Relaxed surfaces of Sc5GaTe4 (Cmcm)

Miller indices refer to the conventional cell with roughly a = 4.1 Å, b = 35.5 Å, c = 6.7 Å. A slab's termination, or an adsorbate's site, needn't be the most stable one. Unless it was free, the lattice is the bulk crystal's, which may come from another functional.

A (150) slab (6 Ga, 30 Sc and 24 Te atoms), relaxed in r2SCAN+rVV10 with the first 20 atoms held:
60
Lattice="6.9198 0 0 0 20.4916 0 0 0 24.2615" pbc="T T F"
Te 5.19 18.208 10.947
Te 5.19 1.855 10.97
Te 5.19 5.98 10.985
Te 5.19 10.135 11.017
Ga 5.19 14.131 10.959
Sc 0.01 16.008 12.012
Sc 3.45 16.008 12.012
Sc 0 3.924 12.131
Sc 3.46 3.924 12.131
Sc 3.47 8.055 12.149
Sc 6.91 8.055 12.149
Sc 0.01 20.284 12.112
Sc 3.45 20.284 12.112
Sc 3.47 12.331 12.249
Sc 6.91 12.331 12.249
Te 1.73 18.204 13.245
Te 1.73 1.868 13.276
Te 1.73 5.993 13.291
Te 1.73 10.132 13.314
Ga 1.73 14.209 13.302
Te 5.19 3.853 7.275
Te 5.19 7.947 7.272
Te 5.19 12.092 7.338
Te 5.19 20.139 7.326
Sc 3.589 1.796 8.61
Sc 6.79 1.796 8.61
Sc 3.581 5.907 8.639
Sc 6.799 5.907 8.639
Sc 3.607 9.981 8.648
Sc 6.773 9.981 8.648
Sc 0.01 18.144 8.707
Sc 3.449 18.144 8.707
Sc 3.461 13.971 8.889
Sc 6.919 13.971 8.889
Ga 5.19 16.002 9.075
Ga 1.73 16.122 9.457
Te 1.73 3.859 9.683
Te 1.73 7.947 9.693
Te 1.73 20.286 9.691
Te 1.73 11.895 9.812
Te 5.19 16.445 14.449
Te 5.19 3.989 14.579
Te 5.19 8.054 14.571
Te 5.19 20.392 14.568
Ga 5.19 12.218 14.804
Ga 1.73 12.338 15.187
Sc 0.001 14.369 15.372
Sc 3.459 14.369 15.372
Sc 0.121 1.941 15.623
Sc 3.339 1.941 15.623
Sc 3.47 10.195 15.554
Sc 6.909 10.195 15.554
Sc 0.147 18.358 15.614
Sc 3.313 18.358 15.614
Sc 0.129 6.052 15.652
Sc 3.331 6.052 15.652
Te 1.73 8.201 16.936
Te 1.73 16.248 16.924
Te 1.73 3.995 16.986
Te 1.73 20.393 16.989

A (152) slab (10 Ga, 50 Sc and 40 Te atoms), relaxed in r2SCAN+rVV10 with the first 22 atoms held:
100
Lattice="10.5929 0 0 -3.0022 19.0339 0 0 0 25.6318" pbc="T T F"
Te 1.906 5.927 10.803
Te 4.166 2.678 12.402
Te 5.685 6.528 12.418
Ga 7.203 10.312 12.41
Te -1.872 14.009 12.369
Te -0.354 17.876 12.392
Sc -0.749 11.196 12.725
Sc 4.561 11.191 12.74
Sc 0 0 12.816
Sc 5.296 0 12.816
Sc 1.512 3.845 12.822
Sc 6.821 3.84 12.836
Sc 0.77 15.194 12.796
Sc 6.079 15.189 12.81
Sc 3.03 7.843 12.892
Sc 8.339 7.838 12.906
Te 7.945 1.158 13.24
Ga 0.388 8.722 13.222
Te 1.906 12.506 13.214
Te 3.424 16.356 13.229
Te 9.463 5.025 13.262
Te 5.685 13.107 14.829
Te 8.74 0.653 7.324
Te -0.332 4.459 7.374
Te 1.052 8.262 7.405
Te 4.183 15.704 7.375
Ga 1.861 11.505 7.772
Sc 0.726 1.828 8.014
Te 3.491 2.929 8.05
Sc 2.224 5.698 8.032
Sc 3.71 9.353 8.002
Sc 4.425 12.648 8.031
Sc 6.75 17.043 8.009
Te -1.024 18.126 8.041
Sc 6.138 1.721 8.065
Sc 7.706 5.586 8.142
Te 5.04 6.665 8.093
Sc 1.705 17.091 8.071
Sc -0.158 13.186 8.208
Te 7.872 14.357 8.161
Sc 8.994 9.736 8.272
Ga 6.19 10.552 8.374
Te 1.22 14.997 9.941
Te 7.249 3.516 9.97
Te 8.778 7.413 10.004
Ga -0.299 11.223 9.966
Te 2.79 18.769 10.008
Sc 3.119 0.867 10.214
Sc 7.556 12.159 10.231
Sc -1.458 16.098 10.249
Sc 8.461 0.865 10.285
Sc -0.679 4.658 10.328
Sc 4.575 4.694 10.268
Sc 3.899 16.086 10.305
Sc 6.073 8.626 10.372
Sc 0.877 8.749 10.379
Sc 2.208 12.157 10.442
Ga 3.527 9.674 10.688
Te 0.482 2.021 10.801
Te 4.91 13.389 10.801
Te 6.517 17.237 10.805
Te 1.074 1.797 14.827
Te 2.681 5.644 14.831
Te 7.108 17.013 14.831
Ga 4.064 9.36 14.944
Sc 5.382 6.877 15.19
Sc 3.692 2.948 15.327
Sc 6.713 10.285 15.253
Sc 1.518 10.408 15.26
Sc 8.27 14.376 15.304
Sc -0.87 18.169 15.347
Sc 9.049 2.935 15.383
Sc 0.034 6.875 15.401
Sc 3.016 14.34 15.364
Sc 4.471 18.167 15.418
Te 4.8 0.264 15.624
Te -1.187 11.621 15.627
Te 6.371 4.037 15.691
Ga 7.89 7.811 15.666
Te 0.341 15.518 15.661
Ga 1.401 8.482 17.258
Sc 7.749 5.848 17.424
Sc -1.403 9.298 17.36
Te -0.281 4.677 17.471
Te 2.551 12.369 17.539
Sc -0.115 13.448 17.49
Te 8.615 0.908 17.591
Sc 5.886 1.943 17.561
Sc 0.841 1.99 17.623
Sc 3.166 6.386 17.601
Sc 3.881 9.681 17.63
Sc 5.366 13.336 17.6
Te 4.099 16.105 17.582
Sc 6.865 17.206 17.618
Sc 1.453 17.313 17.567
Ga 5.73 7.529 17.86
Te 6.539 10.772 18.227
Te 3.408 3.33 18.257
Te 7.923 14.575 18.258
Te -1.149 18.381 18.308

A (041) slab (8 Ga, 40 Sc and 32 Te atoms), relaxed in r2SCAN+rVV10 with the first 32 atoms held:
80
Lattice="8.0204 0 0 -2.0051 22.6038 0 0 0 25.1813" pbc="T T F"
Sc 0 7.032 10.608
Sc 4.01 7.032 10.608
Sc 2.005 12.012 11.14
Sc 6.015 12.012 11.14
Te 2.005 14.947 11.055
Te 6.015 14.947 11.055
Te 2.005 9.077 11.225
Te 6.015 9.077 11.225
Sc 0 16.992 11.672
Sc 4.01 16.992 11.672
Ga 0 2.249 12.136
Ga 4.01 2.249 12.136
Sc 2.005 22.086 12.078
Sc 6.015 22.086 12.078
Te 2.005 19.042 12.26
Te 6.015 19.042 12.26
Sc 2.005 4.044 12.921
Sc 6.015 4.044 12.921
Te 0 12.096 13.263
Te 4.01 12.096 13.263
Te 0 6.214 13.441
Te 4.01 6.214 13.441
Sc 0 9.162 13.359
Sc 4.01 9.162 13.359
Sc 2.005 14.13 13.875
Sc 6.015 14.13 13.875
Te 0 22.046 14.31
Te 4.01 22.046 14.31
Sc 0 19.098 14.392
Sc 4.01 19.098 14.392
Te 0 16.164 14.488
Te 4.01 16.164 14.488
Te 0 7.798 7.7
Te 4.01 7.798 7.7
Sc 0 22.413 7.686
Sc 4.01 22.413 7.686
Te 0 2.021 7.818
Te 4.01 2.021 7.818
Sc 0 4.918 8.086
Sc 4.01 4.918 8.086
Sc 2.005 9.724 8.527
Sc 6.015 9.724 8.527
Te 0 17.737 8.779
Te 4.01 17.737 8.779
Te 0 11.916 8.852
Te 4.01 11.916 8.852
Sc 0 14.853 9.088
Sc 4.01 14.853 9.088
Sc 2.005 19.843 9.38
Sc 6.015 19.843 9.38
Te 2.005 4.963 10.071
Te 6.015 4.963 10.071
Sc 2.005 1.937 10.164
Sc 6.015 1.937 10.164
Ga 0 21.709 10.164
Ga 4.01 21.709 10.164
Sc 0 1.599 14.98
Sc 4.01 1.599 14.98
Ga 2.005 3.426 15.506
Ga 6.015 3.426 15.506
Sc 2.005 6.108 15.65
Sc 6.015 6.108 15.65
Te 2.005 9.209 15.603
Te 6.015 9.209 15.603
Sc 0 11.395 15.952
Sc 4.01 11.395 15.952
Sc 2.005 16.194 16.463
Sc 6.015 16.194 16.463
Te 2.005 19.097 16.68
Te 6.015 19.097 16.68
Te 2.005 13.316 16.784
Te 6.016 13.316 16.784
Ga 0 4.364 16.908
Ga 4.01 4.364 16.908
Sc 0 21.242 16.978
Sc 4.01 21.242 16.978
Te 0 0.473 17.982
Te 4.01 0.473 17.982
Sc 2.005 2.611 17.955
Sc 6.016 2.611 17.955

A (130) slab (6 Ga, 30 Sc and 24 Te atoms), relaxed in r2SCAN+rVV10:
60
Lattice="6.9198 0 0 0 18.8568 0 0 0 26.9944" pbc="T T F"
Te 5.19 8.348 7.214
Te 5.19 4.287 7.957
Sc 3.566 10.384 8.54
Sc 6.814 10.384 8.54
Te 5.19 0.286 8.773
Sc 3.623 6.533 8.978
Sc 6.756 6.533 8.978
Te 5.19 15.163 9.63
Sc 3.59 2.558 9.704
Sc 6.789 2.558 9.704
Te 1.73 8.553 9.707
Ga 1.73 11.641 10.171
Te 1.73 4.726 10.322
Ga 5.19 11.252 10.435
Sc 3.588 17.422 10.525
Sc 6.791 17.422 10.525
Te 1.73 0.77 11.114
Te 5.19 7.165 11.291
Sc 3.543 13.312 11.318
Sc 6.837 13.312 11.318
Te 1.73 15.623 11.925
Te 5.19 3.063 12.003
Sc 3.478 9.609 12.041
Sc 6.902 9.609 12.041
Sc 0.006 5.29 12.672
Sc 3.454 5.29 12.672
Ga 1.73 11.657 12.76
Te 5.19 17.913 12.824
Te 1.73 7.556 13.356
Sc 0 1.279 13.497
Sc 3.46 1.279 13.497
Te 5.19 13.859 13.638
Te 1.73 3.502 14.171
Ga 5.19 9.758 14.235
Sc 3.466 16.126 14.323
Sc 6.913 16.126 14.323
Sc 0.018 11.806 14.953
Sc 3.442 11.806 14.953
Te 1.73 18.352 14.991
Te 5.19 5.793 15.07
Sc 0.083 8.103 15.676
Sc 3.377 8.103 15.676
Te 1.73 14.25 15.703
Te 5.19 1.789 15.881
Sc 0.129 3.993 16.469
Sc 3.331 3.993 16.469
Ga 1.73 10.164 16.56
Te 5.19 16.689 16.673
Ga 5.19 9.774 16.823
Sc 0.13 0.001 17.29
Sc 3.33 0.001 17.29
Te 5.19 12.863 17.287
Te 1.73 6.252 17.365
Sc 0.163 14.883 18.017
Sc 3.296 14.883 18.017
Te 1.73 2.272 18.221
Sc 0.106 11.031 18.454
Sc 3.354 11.031 18.454
Te 1.73 17.129 19.037
Te 1.73 13.067 19.781

A (172) slab (10 Ga, 50 Sc and 40 Te atoms), relaxed in r2SCAN+rVV10 with the first 36 atoms held:
100
Lattice="10.5929 0 0 0.0341 20.0864 0 0 0 26.8133" pbc="T T F"
Te 7.237 11.311 11.481
Te 9.497 5.88 11.639
Sc 3.064 8.598 11.553
Sc 8.373 8.591 11.566
Ga 8.755 15.067 11.936
Te 0.422 9.716 12.134
Sc 4.582 12.558 12.112
Sc 9.892 12.551 12.125
Te 10.273 18.741 12.348
Sc 0.804 15.906 12.357
Sc 6.113 15.899 12.371
Ga 1.94 13.389 12.547
Te 1.164 2.49 12.844
Sc 2.322 19.866 12.917
Sc 7.631 19.859 12.93
Te 3.458 17.146 13.002
Te 2.682 6.296 13.324
Sc 3.812 3.587 13.407
Sc 9.109 3.587 13.407
Te 4.943 0.879 13.489
Te 4.2 10.115 13.811
Sc 0.028 7.402 13.883
Sc 5.337 7.396 13.897
Te 6.461 4.684 13.969
Ga 5.719 13.872 14.266
Sc 1.546 11.362 14.442
Te 7.979 8.52 14.465
Sc 6.855 11.355 14.456
Sc 3.077 14.703 14.702
Sc 8.36 14.71 14.688
Te 7.237 17.545 14.679
Ga 9.497 12.194 14.878
Te 8.721 1.295 15.175
Sc 9.879 18.67 15.247
Te 0.422 15.95 15.333
Sc 4.595 18.663 15.261
Te 5.612 1.23 7.557
Te 7.253 4.937 8.039
Sc 6.789 18.746 8.063
Te 9.483 19.629 8.202
Sc 8.256 2.223 8.413
Sc 3.061 2.129 8.555
Te 0.443 3.293 8.578
Te 8.747 8.677 8.597
Ga 6.52 16.07 8.775
Sc 4.729 6.038 8.903
Sc 9.816 6 8.868
Te 10.289 12.247 8.95
Te 2.024 7.057 9.083
Sc 9.667 14.887 9.16
Sc 0.788 9.684 9.363
Sc 6.13 9.668 9.411
Te 3.518 10.862 9.628
Ga 1.128 16.34 9.615
Sc 2.202 13.691 9.89
Sc 3.776 17.108 10.039
Te 2.685 19.863 9.991
Sc 7.256 13.748 10.149
Ga 4.792 14.64 10.147
Sc 9.054 17.506 10.192
Sc 0.046 1.013 10.508
Sc 5.318 1.011 10.54
Te 4.239 3.74 10.527
Te 6.372 18.422 10.822
Sc 1.552 4.763 10.967
Sc 6.915 4.766 11.004
Te 5.749 7.464 11.071
Te 7.991 2.062 11.201
Te 10.227 5.113 15.612
Te 1.91 19.798 15.742
Sc 0.71 2.409 15.81
Sc 6.073 2.411 15.846
Te 1.287 8.839 15.991
Te 3.385 3.435 16.287
Sc 2.307 6.164 16.273
Sc 7.579 6.161 16.305
Sc 9.198 9.755 16.622
Ga 2.867 12.621 16.666
Sc 0.403 13.513 16.664
Te 4.974 7.398 16.822
Sc 3.883 10.153 16.775
Sc 5.457 13.57 16.923
Ga 6.531 10.921 17.198
Te 4.14 16.4 17.185
Sc 1.529 17.593 17.402
Sc 6.871 17.577 17.451
Te 5.601 0.118 17.73
Sc 8.585 12.374 17.653
Sc 2.896 1.137 17.911
Sc 8.402 1.174 17.945
Te 7.962 15.014 17.863
Ga 1.139 11.191 18.038
Te 7.182 3.882 18.235
Te 9.505 18.584 18.216
Sc 4.564 5.046 18.259
Sc 9.962 4.952 18.4
Te 8.769 7.632 18.612
Te 0.372 2.237 18.774
Sc 0.87 8.515 18.751
Te 2.013 5.945 19.256

A (132) slab (10 Ga, 50 Sc and 40 Te atoms), relaxed in r2SCAN+rVV10 with the first 36 atoms held:
100
Lattice="10.5929 0 0 4.5544 18.2986 0 0 0 27.6774" pbc="T T F"
Te 10.981 1.767 11.545
Sc 6.079 15.05 11.791
Sc 11.363 15.054 11.776
Te 14.017 16.263 12.05
Ga 7.203 10.164 12.05
Sc 9.844 11.082 12.244
Sc 4.561 11.079 12.259
Te 5.685 6.416 12.567
Te 12.499 12.446 12.552
Sc 3.03 7.782 12.86
Sc 8.339 7.779 12.875
Te 4.166 2.598 13.069
Ga 10.981 8.697 13.069
Sc 1.512 3.811 13.328
Sc 6.821 3.807 13.342
Te 9.463 5.04 13.606
Te 7.203 17.094 13.574
Sc 0 0 13.839
Sc 5.296 0 13.839
Te 7.945 1.204 14.103
Te 5.685 13.259 14.072
Sc 8.326 14.491 14.335
Sc 13.636 14.488 14.35
Ga 4.166 9.602 14.609
Te 10.981 15.7 14.608
Sc 6.808 10.52 14.803
Sc 12.118 10.516 14.818
Te 2.648 5.853 15.126
Te 9.463 11.883 15.11
Sc 5.303 7.216 15.433
Sc 10.586 7.22 15.418
Te 1.13 2.036 15.627
Ga 7.945 8.134 15.627
Sc 3.785 3.245 15.901
Sc 9.068 3.248 15.886
Te 4.166 16.532 16.132
Te 11.602 7.534 7.352
Te 10.254 3.713 7.849
Sc 3.649 8.479 7.885
Ga 5.974 9.836 8.1
Sc 8.71 9.152 8.164
Te 5.013 5.942 8.255
Te 13.29 18.242 8.306
Sc 7.694 4.914 8.446
Sc 2.19 5.047 8.355
Te 3.474 2.287 8.734
Sc 0.72 1.182 8.83
Sc 6.154 1.153 8.889
Te 11.752 14.42 8.878
Sc 14.317 15.704 9.335
Te 6.521 16.768 9.279
Sc 9.204 15.658 9.446
Ga 10.11 10.838 9.542
Sc 7.413 11.599 9.799
Sc 12.731 11.717 9.797
Te 4.877 13.075 9.897
Te 8.749 6.974 10.064
Sc 11.417 8.429 10.225
Sc 6.011 8.187 10.299
Ga 3.509 9.368 10.374
Te 7.252 3.139 10.56
Sc 4.567 4.322 10.693
Sc 9.917 4.337 10.743
Te 10.287 17.681 11.044
Te 1.933 5.636 11.088
Sc 8.398 0.533 11.213
Sc 3.057 0.552 11.168
Te 8.708 13.807 11.505
Te 6.44 4.492 16.172
Sc 12.09 17.746 16.509
Sc 6.749 17.765 16.464
Te 4.861 0.617 16.633
Te 13.215 12.662 16.589
Sc 5.23 13.961 16.935
Sc 10.58 13.976 16.984
Te 7.896 15.159 17.118
Ga 11.639 8.931 17.304
Sc 9.137 10.111 17.379
Sc 3.73 9.869 17.453
Te 6.398 11.325 17.613
Te 10.27 5.223 17.78
Sc 2.416 6.582 17.88
Sc 7.735 6.7 17.879
Ga 5.037 7.46 18.135
Sc 5.943 2.641 18.232
Sc 0.83 2.594 18.342
Te 8.627 1.531 18.399
Te 3.395 3.879 18.799
Sc 8.993 17.145 18.788
Sc 14.427 17.117 18.847
Te 11.673 16.012 18.943
Sc 7.453 13.384 19.231
Sc 12.957 13.251 19.323
Te 1.858 0.056 19.372
Te 10.134 12.357 19.422
Sc 6.437 9.146 19.513
Ga 9.174 8.463 19.577
Sc 11.498 9.82 19.792
Te 4.893 14.586 19.828
Te 3.546 10.765 20.325

A (170) slab (8 Ga, 40 Sc and 32 Te atoms), relaxed in r2SCAN+rVV10 with the first 32 atoms held:
80
Lattice="6.9198 0 0 0 22.7244 0 0 0 28.5672" pbc="T T F"
Te 5.19 3.832 11.925
Sc 0 20.247 12.069
Sc 3.46 20.247 12.069
Te 1.73 13.939 12.214
Ga 5.19 7.789 12.483
Sc 3.47 1.602 12.723
Sc 6.91 1.602 12.723
Te 1.73 18.039 12.885
Te 5.19 11.819 13.098
Sc 3.47 5.812 13.48
Sc 6.91 5.812 13.48
Te 1.73 22.113 13.535
Sc 0.01 9.482 13.812
Sc 3.45 9.482 13.812
Te 5.19 15.905 13.758
Te 1.73 3.475 14.194
Te 5.19 19.979 14.408
Sc 0.01 13.691 14.569
Sc 3.45 13.691 14.569
Ga 1.73 7.505 14.81
Te 5.19 1.355 15.078
Sc 0 17.771 15.223
Sc 3.46 17.771 15.223
Te 1.73 11.462 15.368
Ga 5.19 5.312 15.637
Sc 3.47 21.85 15.877
Sc 6.91 21.85 15.877
Te 1.73 15.563 16.038
Te 5.19 9.342 16.252
Sc 3.47 3.335 16.634
Sc 6.91 3.335 16.634
Te 1.73 19.636 16.688
Te 5.19 20.88 7.274
Te 5.19 2.271 7.85
Te 5.19 6.341 8.573
Sc 3.463 18.931 8.553
Sc 6.916 18.931 8.553
Te 1.73 16.64 8.847
Sc 3.607 0.063 8.923
Sc 6.772 0.063 8.923
Sc 3.619 4.046 9.546
Sc 6.761 4.046 9.546
Te 5.19 14.193 9.781
Te 1.73 20.752 9.788
Te 1.73 1.902 10.287
Sc 3.466 7.943 10.416
Sc 6.913 7.943 10.416
Te 5.19 18.379 10.696
Ga 5.19 9.908 10.914
Sc 0.004 12.059 10.856
Sc 3.456 12.059 10.856
Te 1.73 5.757 10.972
Sc 0.016 16.116 11.244
Sc 3.444 16.116 11.244
Ga 1.73 9.965 11.297
Te 5.19 22.467 11.284
Sc 0.012 7.127 17.005
Sc 3.448 7.127 17.005
Te 5.19 13.376 17.005
Te 1.73 0.978 17.136
Te 5.19 17.431 17.644
Sc 0.112 11.167 17.685
Sc 3.348 11.167 17.685
Ga 1.73 5.098 17.777
Te 5.19 21.452 18.253
Sc 0.119 15.247 18.358
Sc 3.341 15.247 18.358
Te 1.73 9.017 18.637
Ga 5.19 2.71 19.048
Sc 0.125 19.302 19.02
Sc 3.334 19.302 19.02
Te 1.73 13.002 19.34
Sc 0.048 0.705 19.437
Sc 3.412 0.705 19.437
Ga 1.73 2.93 19.518
Sc 3.61 4.844 19.638
Sc 6.77 4.844 19.638
Te 5.19 7.207 19.578
Te 1.73 17.066 20.021
Te 1.73 21.255 20.583

A (132) slab (10 Ga, 50 Sc and 40 Te atoms), relaxed in r2SCAN+rVV10 with the first 36 atoms held:
100
Lattice="10.5929 0 0 4.5544 18.2986 0 0 0 27.4987" pbc="T T F"
Ga 13.275 11.289 11.549
Te 9.497 17.388 11.548
Sc 5.324 12.207 11.742
Sc 10.634 12.204 11.758
Te 11.757 7.541 12.065
Te 7.979 13.571 12.05
Sc 3.819 8.904 12.373
Sc 9.102 8.907 12.358
Te 10.239 3.724 12.567
Ga 6.461 9.822 12.567
Sc 2.301 4.933 12.841
Sc 7.584 4.936 12.826
Te 4.943 6.165 13.104
Te 13.275 18.22 13.072
Sc 0.776 1.125 13.337
Sc 6.073 1.125 13.337
Te 3.424 2.329 13.602
Te 11.757 14.384 13.57
Sc 9.115 15.613 13.848
Sc 14.399 15.616 13.833
Ga 10.239 10.727 14.107
Te 6.461 16.825 14.107
Sc 7.597 11.641 14.316
Sc 12.881 11.645 14.301
Te 8.721 6.978 14.624
Te 4.943 13.008 14.609
Sc 6.066 8.345 14.917
Sc 11.376 8.341 14.932
Te 7.203 3.161 15.126
Ga 3.424 9.26 15.126
Sc 4.548 4.373 15.385
Sc 9.857 4.37 15.399
Te 10.239 17.657 15.631
Te 1.906 5.602 15.663
Sc 3.036 0.563 15.896
Sc 8.333 0.563 15.896
Te 5.908 4.985 7.319
Te 4.316 1.136 7.764
Te 11.206 7.176 7.81
Sc 8.591 5.879 7.941
Sc 3.268 6.099 7.966
Sc 6.887 2.37 8.327
Te 9.695 3.306 8.251
Te 7.251 15.526 8.346
Sc 1.742 2.21 8.42
Ga 11.104 11.52 8.626
Te 12.623 17.91 8.734
Sc 9.802 16.897 8.809
Sc 4.722 16.823 8.924
Ga 5.434 11.99 8.979
Sc 8.122 12.727 9.296
Te 10.908 14.254 9.348
Sc 13.48 12.846 9.381
Te 4.297 8.187 9.472
Sc 12.109 9.328 9.828
Ga 9.418 10.365 9.929
Te 2.826 4.261 10.044
Sc 6.771 9.666 9.95
Sc 10.742 5.423 10.187
Sc 5.479 5.499 10.237
Te 8.08 6.774 10.545
Te 1.293 0.484 10.582
Sc 9.205 1.628 10.665
Sc 3.971 1.671 10.697
Te 4.215 14.96 10.993
Te 6.574 2.881 11.065
Sc 6.893 16.138 11.228
Sc 12.178 16.195 11.199
Te 8.662 13.82 16.085
Te 10.997 1.791 16.242
Sc 11.288 15.081 16.43
Sc 6.029 15.083 16.504
Ga 7.233 10.121 16.613
Te 13.949 16.25 16.584
Sc 9.797 11.135 16.862
Sc 4.622 11.162 16.894
Te 12.489 12.48 17.108
Te 5.724 6.339 17.2
Sc 8.359 7.719 17.461
Sc 3.063 7.801 17.465
Ga 10.912 8.704 17.633
Te 4.131 2.582 17.819
Sc 6.844 3.629 17.836
Sc 1.58 3.985 17.909
Te 9.405 4.919 18.33
Sc 9.913 18.207 18.334
Sc 15.044 18.168 18.278
Te 7.152 17.12 18.417
Sc 13.591 14.529 18.744
Te 7.938 1.131 18.838
Sc 8.39 14.355 18.828
Te 5.624 13.324 18.896
Sc 12.15 10.46 19.116
Ga 4.221 9.724 19.206
Sc 6.983 10.44 19.237
Te 10.955 15.665 19.324
Sc 10.803 7.067 19.591
Te 2.755 5.846 19.842
Sc 5.338 7.476 19.786
Te 9.502 11.859 19.809

A (112) slab (8 Ga, 40 Sc and 32 Te atoms), relaxed in r2SCAN+rVV10 with the first 32 atoms held:
80
Lattice="10.5929 0 0 1.5181 17.9196 0 0 0 25.0026" pbc="T T F"
Te 5.685 13.156 10.575
Sc 3.043 14.412 10.674
Sc 8.326 14.414 10.659
Te 10.981 15.649 10.757
Te 4.166 2.462 11.104
Sc 1.512 3.699 11.187
Sc 6.821 3.698 11.202
Te 9.463 4.955 11.287
Ga 4.166 9.613 11.628
Sc 1.525 10.548 11.705
Sc 6.808 10.55 11.689
Te 9.463 11.943 11.799
Te 4.166 16.69 12.147
Sc 0 0 12.237
Sc 5.296 0 12.237
Te 7.945 1.23 12.327
Te 2.648 5.977 12.675
Sc 5.303 7.37 12.785
Sc 10.586 7.371 12.77
Ga 7.945 8.307 12.846
Te 2.648 12.965 13.187
Sc 5.29 14.222 13.272
Sc 10.599 14.221 13.287
Te 7.945 15.458 13.37
Te 1.13 2.27 13.717
Sc 3.785 3.506 13.815
Sc 9.068 3.507 13.8
Te 6.427 4.763 13.9
Ga 1.13 9.422 14.241
Sc 3.772 10.358 14.302
Sc 9.081 10.357 14.317
Te 6.427 11.751 14.412
Te 8.566 6.339 7.349
Ga 3.002 8.68 7.721
Sc 11.21 7.374 7.755
Te 8.797 13.457 7.832
Sc 5.787 8.032 7.891
Te 3.506 15.752 7.992
Sc 11.449 14.496 8.267
Sc 6.183 14.7 8.314
Te 7.202 2.64 8.403
Te 1.971 4.911 8.493
Sc 9.74 4.002 8.687
Sc 4.661 3.956 8.798
Ga 7.142 9.919 9.031
Te 1.913 12.082 9.136
Sc 4.47 10.651 9.188
Sc 9.713 10.848 9.157
Te 7.278 16.996 9.461
Te 0.436 1.394 9.573
Sc 3.013 0.046 9.681
Sc 8.356 0.303 9.721
Te 5.718 6.2 10.123
Sc 8.39 7.636 10.08
Ga 11.059 8.589 10.101
Sc 2.985 7.421 10.164
Te 11.648 16.445 14.814
Te 4.787 1.016 14.894
Sc 3.668 17.685 14.93
Sc 8.977 17.793 14.976
Sc 2.36 7.139 15.276
Sc 7.67 7.236 15.295
Te 10.235 5.754 15.377
Ga 4.971 7.997 15.408
Sc 2.271 13.838 15.805
Sc 7.551 14.229 15.839
Te 10.113 12.905 15.91
Te 4.817 15.179 16.063
Sc 5.853 3.245 16.207
Sc 0.783 3.209 16.323
Te 8.547 2.275 16.491
Te 3.33 4.565 16.584
Sc 6.287 9.874 16.593
Sc 0.908 10.482 16.657
Ga 9.078 9.209 16.815
Te 3.529 11.54 17.112
Sc 5.925 17.494 17.246
Sc 11.174 17.72 17.269
Te 8.575 16.39 17.598
Te 1.746 0.77 17.731

A (1 11 0) slab (10 Ga, 50 Sc and 40 Te atoms), relaxed in r2SCAN+rVV10 with the first 44 atoms held:
100
Lattice="6.9198 0 0 0 28.3878 0 0 0 29.207" pbc="T T F"
Sc 0 25.272 11.818
Sc 3.46 25.272 11.818
Ga 5.19 9.917 11.977
Te 1.73 22.938 12.122
Sc 3.47 7.768 12.511
Sc 6.91 7.768 12.511
Te 5.19 20.663 12.499
Te 1.73 5.331 12.687
Sc 0.01 18.324 12.799
Sc 3.45 18.324 12.799
Te 5.19 3.067 13.079
Te 1.73 15.973 13.082
Sc 3.47 0.716 13.362
Sc 6.91 0.716 13.362
Te 5.19 13.71 13.473
Sc 0.01 11.272 13.65
Sc 3.45 11.272 13.65
Te 1.73 26.766 13.661
Te 5.19 24.49 14.038
Ga 1.73 9.124 14.183
Sc 0 22.156 14.343
Sc 3.46 22.156 14.343
Ga 5.19 6.801 14.502
Te 1.73 19.822 14.647
Sc 3.47 4.653 15.035
Sc 6.91 4.653 15.035
Te 5.19 17.547 15.024
Te 1.73 2.215 15.212
Sc 0.01 15.209 15.323
Sc 3.45 15.209 15.323
Te 1.73 12.858 15.606
Te 5.19 28.339 15.603
Sc 3.47 25.988 15.887
Sc 6.91 25.988 15.887
Te 5.19 10.594 15.998
Sc 0.01 8.156 16.175
Sc 3.45 8.156 16.175
Te 1.73 23.65 16.186
Te 5.19 21.375 16.563
Ga 1.73 6.008 16.708
Sc 0 19.041 16.867
Sc 3.46 19.041 16.867
Ga 5.19 3.686 17.027
Te 1.73 16.707 17.172
Te 5.19 26.968 7.317
Te 1.73 22.432 7.952
Sc 3.461 24.767 8.098
Sc 6.919 24.767 8.098
Te 5.19 2.49 8.853
Sc 3.609 0.083 9.34
Sc 6.771 0.083 9.34
Te 1.73 26.282 9.705
Te 1.73 8.143 9.917
Te 5.19 23.747 10.058
Sc 0.169 10.481 10.274
Sc 3.291 10.481 10.274
Sc 0.11 21.512 10.292
Sc 3.35 21.512 10.292
Te 5.19 6.216 10.497
Te 1.73 19.128 10.509
Ga 5.19 12.318 10.805
Te 5.19 16.808 10.848
Sc 3.582 3.898 10.884
Sc 6.798 3.898 10.884
Te 1.73 1.597 11.07
Ga 1.73 12.405 11.393
Sc 3.488 14.469 11.351
Sc 6.892 14.469 11.351
Te 5.19 27.608 11.556
Sc 3.521 1.504 17.453
Sc 6.858 1.504 17.453
Te 1.73 27.544 17.514
Te 5.19 14.323 17.62
Sc 0.115 12.021 17.794
Sc 3.345 12.021 17.794
Te 5.19 25.198 18.125
Te 1.73 9.714 18.173
Ga 1.73 3.512 18.479
Sc 3.63 5.455 18.541
Sc 6.75 5.455 18.541
Te 5.19 7.861 18.582
Te 1.73 20.552 18.63
Sc 3.472 22.88 18.591
Sc 6.908 22.88 18.591
Te 5.19 18.016 18.978
Sc 0.141 15.826 19.363
Sc 3.319 15.826 19.363
Sc 0.057 26.87 19.727
Sc 3.403 26.87 19.727
Ga 5.19 0.545 19.781
Te 1.73 13.42 19.832
Ga 1.73 0.648 20.32
Sc 3.551 2.665 20.385
Sc 6.828 2.665 20.385
Te 1.73 24.511 20.374
Sc 0 19.523 20.588
Sc 3.46 19.523 20.588
Te 5.19 21.828 20.804
Te 5.19 4.899 21.126
Te 1.73 17.325 21.377
